Relaxed structures from a DFT study of these cases:
- solid Fe2(CO)6(S2); molecular crystal, 2 formula units per primitive cell
- gaseous Fe2(CO)6(S2); 2 formula units per primitive cell

They can include metastable forms, forms that only their symmetry keeps from distorting, and reference structures, such as a clean host or a free molecule. Many lattices were held, and may come from another functional.

The crystal (Fe2(CO)6(S2)), relaxed in rev-vdW-DF2 with the lattice free:
{"group": "P-1", "cell": {"a": 6.487, "b": 7.646, "c": 11.322, "alpha": 85.03, "beta": 75.74, "gamma": 78.87}, "sites": [["C", "2i", 0.0344, 0.5295, 0.2709], ["C", "2i", 0.1518, 0.2958, 0.0935], ["C", "2i", 0.3351, 0.9038, 0.1469], ["C", "2i", 0.3654, 0.9847, 0.7815], ["C", "2i", 0.394, 0.7929, 0.3657], ["C", "2i", 0.4493, 0.4027, 0.1761], ["Fe", "2i", 0.2061, 0.3215, 0.2364], ["Fe", "2i", 0.3618, 0.9962, 0.2787], ["O", "2i", 0.0753, 0.3327, 0.7068], ["O", "2i", 0.1157, 0.2786, 0.0003], ["O", "2i", 0.1866, 0.9687, 0.8209], ["O", "2i", 0.3205, 0.8397, 0.0607], ["O", "2i", 0.3906, 0.5425, 0.8601], ["O", "2i", 0.4148, 0.6566, 0.4197], ["S", "2i", 0.0238, 0.1282, 0.3568], ["S", "2i", 0.2589, 0.2076, 0.4182]]}

A free molecule (6 C, 2 Fe, 6 O and 2 S atoms), relaxed in rev-vdW-DF2:
16
pbc="F F F"
O 3.007 -2.568 -1.546
O 2.668 0.431 1.663
O -0.196 -2.807 1.468
O 0.121 2.683 1.69
O -2.935 2.686 -1.482
O -2.744 -0.554 1.495
C 2.195 -1.876 -1.09
C 1.987 -0.07 0.868
C 0.263 -2.019 0.75
C -0.302 1.954 0.892
C -2.144 1.96 -1.044
C -2.026 0.006 0.775
S -0.627 -0.686 -1.922
S 0.716 0.832 -1.83
Fe 0.963 -0.831 -0.354
Fe -0.946 0.857 -0.333
